Relaxed structures from a DFT study of iPrOH adsorbed on hydroxylated monoclinic HfO2(-111), with 2.3 terminal OH and 2.3 bridging OH per nm²

They can include metastable forms and reference structures, such as a clean host or a free molecule. Learned potentials proposed many of the starting structures, and made any amorphous part.

A slab (C3H20Hf36O79), relaxed in r2SCAN+rVV10 with the first 45 atoms held:
138
Lattice="11.8704 0 0 -4.9449 11.0328 0 0 0 32" pbc="T T F"
H 5.751 0.775 5.004
H 0.148 4.439 5
H 6.411 8.122 5.001
O 6.536 0.742 5.556
O 0.933 4.409 5.553
O 7.196 8.091 5.554
H 7.313 2.317 5.789
H 1.708 5.995 5.787
H -3.897 9.674 5.787
O 7.827 3.063 6.194
O 2.221 6.74 6.193
O -3.384 10.418 6.194
O 10.59 0.437 6.717
O 4.985 4.115 6.717
O -0.62 7.793 6.717
O 4.18 0.523 6.891
O -1.425 4.201 6.891
O 4.84 7.878 6.891
O 1.743 1.992 7.309
Hf 9.5 2.307 7.263
O 8.008 5.67 7.308
Hf 3.895 5.984 7.263
O 2.403 9.348 7.307
Hf -1.71 9.662 7.263
Hf 6.26 0.164 7.485
O 8.253 0.694 7.528
Hf 3.756 2.563 7.468
Hf 0.655 3.841 7.484
O 2.648 4.372 7.528
Hf -1.849 6.241 7.467
Hf 6.92 7.519 7.484
O -2.957 8.05 7.527
Hf 4.416 9.918 7.467
Hf 0.508 0.409 7.787
Hf 6.774 4.087 7.787
Hf 1.168 7.764 7.787
O 5.817 2.115 8.188
O 0.213 5.793 8.187
O 6.478 9.47 8.187
O -0.555 2.245 8.378
O 5.71 5.923 8.378
O 0.104 9.6 8.378
O 8.502 3.201 8.729
O 2.897 6.879 8.728
O -2.708 10.556 8.728
O 3.704 2.768 9.434
O -1.906 6.449 9.433
O 4.358 10.13 9.441
O 6.623 0.148 9.798
O 1.008 3.827 9.78
O 7.271 7.508 9.794
O 0.206 0.3 9.942
O 6.473 3.974 9.942
O 0.865 7.656 9.939
Hf 5.501 1.974 10.298
Hf -0.115 5.654 10.293
Hf 6.132 9.346 10.321
Hf -0.268 2.278 10.542
Hf 5.998 5.958 10.544
Hf 0.397 9.637 10.545
O 4.227 0.415 10.603
O -1.385 4.093 10.604
O 4.879 7.764 10.615
O 9.63 1.681 10.692
O 4.021 5.358 10.674
O -1.585 9.037 10.676
Hf -2.694 10.855 10.743
Hf 8.511 3.492 10.751
Hf 2.903 7.17 10.751
Hf 8.384 0.106 11.024
Hf 2.758 3.798 10.978
Hf -2.85 7.473 10.979
O 1.773 1.801 11.344
O 8.037 5.473 11.353
O 2.426 9.148 11.366
O 7.242 1.946 11.523
O 1.623 5.623 11.499
O -3.968 9.309 11.511
O 4.551 3.002 11.849
O -1.06 6.68 11.85
O 5.198 10.331 11.888
O -0.265 2.582 12.564
O 5.99 6.219 12.576
O 0.37 9.896 12.578
O 8.8 3.539 12.92
O 3.186 7.175 12.904
O -2.375 10.891 12.901
O 2.432 3.669 13.079
O -3.187 7.342 13.087
O 3.087 11.011 13.131
Hf 1.476 1.695 13.486
Hf 7.735 5.362 13.503
Hf 2.123 9.025 13.508
Hf -3.616 9.307 13.743
O 5.593 1.399 13.757
Hf 7.59 1.936 13.808
Hf 4.493 3.216 13.812
O -0.012 5.083 13.757
Hf 1.982 5.604 13.804
Hf -1.116 6.896 13.811
O 6.264 8.746 13.791
O 0.257 0.117 13.871
Hf 5.141 10.567 13.939
Hf -1.261 3.481 14.024
O 6.505 3.781 14.005
Hf 4.992 7.149 14.031
O 0.893 7.452 14.011
Hf -0.597 10.831 14.04
O 9.659 1.605 14.411
O 4.06 5.249 14.417
O -1.58 8.93 14.417
O 3.256 1.668 14.578
O -2.348 5.353 14.576
O 3.884 8.949 14.552
O 0.412 2.707 15.097
O 6.679 6.387 15.112
O 1.07 10.064 15.107
H 0.932 3.456 15.494
H 7.184 7.118 15.521
H 1.589 10.811 15.503
O 7.302 1.352 15.744
O 1.706 5 15.733
O -3.948 8.921 15.77
H 6.601 9.805 16.137
O 5.758 10.352 16.108
H 8.089 1.329 16.295
H 2.508 4.957 16.261
H -3.155 8.932 16.313
H 10.406 1.249 16.684
H 0.928 0.767 16.946
C 10.704 0.313 17.165
C 0.229 0.473 17.73
H 3.764 10.751 17.744
H -4.378 10.574 18.192
C 4.737 10.931 18.205
H 0.23 1.251 18.494
H 5.049 10.008 18.698
H 9.57 0.676 18.964

A slab (C3H20Hf36O79), relaxed in r2SCAN+rVV10 with the first 45 atoms held:
138
Lattice="11.8704 0 0 -4.9449 11.0328 0 0 0 32" pbc="T T F"
H 5.751 0.775 5.004
H 0.148 4.439 5
H 6.411 8.122 5.001
O 6.536 0.742 5.556
O 0.933 4.409 5.553
O 7.196 8.091 5.554
H 7.313 2.317 5.789
H 1.708 5.995 5.787
H -3.897 9.674 5.787
O 7.827 3.063 6.194
O 2.221 6.74 6.193
O -3.384 10.418 6.194
O 10.59 0.437 6.717
O 4.985 4.115 6.717
O -0.62 7.793 6.717
O 4.18 0.523 6.891
O -1.425 4.201 6.891
O 4.84 7.878 6.891
O 1.743 1.992 7.309
Hf 9.5 2.307 7.263
O 8.008 5.67 7.308
Hf 3.895 5.984 7.263
O 2.403 9.348 7.307
Hf -1.71 9.662 7.263
Hf 6.26 0.164 7.485
O 8.253 0.694 7.528
Hf 3.756 2.563 7.468
Hf 0.655 3.841 7.484
O 2.648 4.372 7.528
Hf -1.849 6.241 7.467
Hf 6.92 7.519 7.484
O -2.957 8.05 7.527
Hf 4.416 9.918 7.467
Hf 0.508 0.409 7.787
Hf 6.774 4.087 7.787
Hf 1.168 7.764 7.787
O 5.817 2.115 8.188
O 0.213 5.793 8.187
O 6.478 9.47 8.187
O -0.555 2.245 8.378
O 5.71 5.923 8.378
O 0.104 9.6 8.378
O 8.502 3.201 8.729
O 2.897 6.879 8.728
O -2.708 10.556 8.728
O 3.703 2.766 9.435
O -1.906 6.449 9.433
O 4.357 10.127 9.44
O 6.622 0.149 9.798
O 1.008 3.826 9.781
O 7.27 7.507 9.794
O 0.206 0.301 9.942
O 6.473 3.974 9.941
O 0.865 7.656 9.938
Hf 5.5 1.974 10.298
Hf -0.114 5.653 10.294
Hf 6.133 9.345 10.321
Hf -0.268 2.278 10.545
Hf 5.998 5.956 10.542
Hf 0.396 9.637 10.545
O 4.227 0.415 10.608
O -1.384 4.093 10.604
O 4.88 7.763 10.619
O 9.629 1.682 10.691
O 4.019 5.357 10.672
O -1.584 9.037 10.676
Hf -2.695 10.856 10.744
Hf 8.512 3.492 10.751
Hf 2.902 7.17 10.75
Hf 8.383 0.106 11.021
Hf 2.757 3.797 10.98
Hf -2.849 7.473 10.979
O 1.772 1.8 11.35
O 8.039 5.474 11.351
O 2.425 9.147 11.365
O 7.241 1.946 11.522
O 1.624 5.624 11.5
O -3.967 9.31 11.508
O 4.552 3.003 11.849
O -1.06 6.68 11.85
O 5.198 10.334 11.883
O -0.27 2.577 12.569
O 5.989 6.204 12.575
O 0.369 9.893 12.58
O 8.799 3.543 12.918
O 3.185 7.18 12.906
O -2.382 10.887 12.905
O 2.431 3.669 13.081
O -3.188 7.339 13.087
O 3.085 11.009 13.128
Hf 1.471 1.694 13.495
Hf 7.737 5.359 13.502
Hf 2.122 9.027 13.507
Hf -3.62 9.305 13.743
O 5.592 1.396 13.756
Hf 7.589 1.937 13.804
Hf 4.492 3.216 13.811
O -0.012 5.083 13.76
Hf 1.981 5.604 13.807
Hf -1.116 6.893 13.812
O 6.264 8.735 13.759
O 0.25 0.11 13.883
Hf 5.143 10.573 13.932
Hf -1.262 3.476 14.034
O 6.506 3.78 14.009
Hf 4.995 7.149 14.02
O 0.893 7.453 14.012
Hf -0.6 10.829 14.04
O 9.648 1.609 14.405
O 4.06 5.249 14.416
O -1.583 8.927 14.421
O 3.258 1.667 14.575
O -2.349 5.351 14.58
O 3.885 8.956 14.562
O 0.415 2.708 15.095
O 6.677 6.389 15.113
O 1.071 10.065 15.11
H 0.934 3.453 15.5
H 7.181 7.119 15.523
H 1.586 10.82 15.499
O 7.303 1.35 15.743
O 1.709 5.011 15.738
O -3.954 8.949 15.779
O 5.764 10.38 16.077
H 6.62 9.856 16.153
H 8.099 1.349 16.282
H 2.514 4.962 16.26
H -3.15 8.958 16.306
H 3.878 10.247 16.82
H 4.903 8.032 17.083
C 4.898 10.188 17.215
H 9.999 1.248 17.701
C 5.113 8.815 17.815
C 10.085 0.282 18.201
H 6.145 8.699 18.157
H 11.092 0.213 18.619
H 4.449 8.666 18.668
H 9.365 0.241 19.02

A slab (C3H20Hf36O79), relaxed in r2SCAN+rVV10 with the first 45 atoms held:
138
Lattice="11.8704 0 0 -4.9449 11.0328 0 0 0 32" pbc="T T F"
H 5.751 0.775 5.004
H 0.148 4.439 5
H 6.411 8.122 5.001
O 6.536 0.742 5.556
O 0.933 4.409 5.553
O 7.196 8.091 5.554
H 7.313 2.317 5.789
H 1.708 5.995 5.787
H -3.897 9.674 5.787
O 7.827 3.063 6.194
O 2.221 6.74 6.193
O -3.384 10.418 6.194
O 10.59 0.437 6.717
O 4.985 4.115 6.717
O -0.62 7.793 6.717
O 4.18 0.523 6.891
O -1.425 4.201 6.891
O 4.84 7.878 6.891
O 1.743 1.992 7.309
Hf 9.5 2.307 7.263
O 8.008 5.67 7.308
Hf 3.895 5.984 7.263
O 2.403 9.348 7.307
Hf -1.71 9.662 7.263
Hf 6.26 0.164 7.485
O 8.253 0.694 7.528
Hf 3.756 2.563 7.468
Hf 0.655 3.841 7.484
O 2.648 4.372 7.528
Hf -1.849 6.241 7.467
Hf 6.92 7.519 7.484
O -2.957 8.05 7.527
Hf 4.416 9.918 7.467
Hf 0.508 0.409 7.787
Hf 6.774 4.087 7.787
Hf 1.168 7.764 7.787
O 5.817 2.115 8.188
O 0.213 5.793 8.187
O 6.478 9.47 8.187
O -0.555 2.245 8.378
O 5.71 5.923 8.378
O 0.104 9.6 8.378
O 8.502 3.201 8.729
O 2.897 6.879 8.728
O -2.708 10.556 8.728
O 3.699 2.775 9.444
O -1.903 6.442 9.433
O 4.359 10.124 9.432
O 6.609 0.153 9.794
O 1.018 3.826 9.799
O 7.274 7.503 9.781
O 0.205 0.301 9.938
O 6.471 3.978 9.942
O 0.867 7.651 9.94
Hf 5.471 1.991 10.325
Hf -0.105 5.651 10.297
Hf 6.152 9.33 10.293
Hf -0.263 2.281 10.543
Hf 5.998 5.955 10.546
Hf 0.393 9.634 10.541
O 4.219 0.409 10.618
O -1.379 4.093 10.608
O 4.883 7.769 10.605
O 9.624 1.683 10.675
Hf 8.515 3.502 10.743
O 4.026 5.358 10.691
Hf 2.909 7.17 10.749
O -1.585 9.035 10.672
Hf -2.702 10.847 10.75
Hf 8.361 0.117 10.976
Hf 2.78 3.783 11.027
Hf -2.848 7.474 10.979
O 2.433 9.15 11.348
O 1.767 1.791 11.364
O 8.035 5.478 11.351
O 7.242 1.955 11.508
O 1.639 5.624 11.518
O -3.981 9.301 11.499
O -1.055 6.683 11.844
O 5.207 10.358 11.847
O 4.539 2.977 11.9
O -0.289 2.536 12.575
O 5.993 6.246 12.573
O 0.387 9.889 12.572
O 8.819 3.535 12.904
O 3.198 7.221 12.916
O -2.419 10.858 12.906
O 2.422 3.651 13.133
O -3.175 7.345 13.081
O 3.079 11.014 13.083
Hf 1.461 1.673 13.504
Hf 7.733 5.37 13.501
Hf 2.134 9.036 13.499
Hf 7.595 1.947 13.737
O -0.016 5.074 13.735
O 5.607 1.38 13.779
Hf 1.984 5.618 13.797
Hf -1.113 6.892 13.807
O 6.254 8.757 13.755
Hf -3.623 9.281 13.806
Hf 5.151 10.568 13.808
O 6.514 3.785 13.93
O 0.234 0.098 14.013
Hf 4.48 3.21 13.954
Hf -1.261 3.477 14.032
Hf 5.003 7.151 14.039
O 0.898 7.46 13.994
Hf -0.609 10.821 14.021
O 9.64 1.571 14.402
O 4.042 5.282 14.406
O -1.544 8.926 14.414
O 3.225 1.598 14.563
O -2.347 5.344 14.573
O 3.918 9.028 14.578
O 0.409 2.723 15.105
O 6.684 6.39 15.097
O 1.075 10.061 15.113
H 0.908 3.497 15.477
H 7.201 7.136 15.501
H 1.585 10.788 15.52
O 1.669 5.06 15.729
O -3.896 8.691 15.737
O 7.308 1.582 15.765
H 6.043 2.608 16.085
O 5.116 2.973 16.17
H 8.132 1.586 16.261
H 2.459 5.013 16.273
H -3.093 8.642 16.263
H 2.509 2.736 16.725
H 4.409 1.167 16.902
C 4.529 2.203 17.252
C 3.175 2.778 17.583
H 3.282 3.813 17.92
H 6.44 1.806 18.181
H 2.718 2.207 18.392
C 5.47 2.23 18.44
H 5.613 3.257 18.781
H 5.049 1.646 19.26
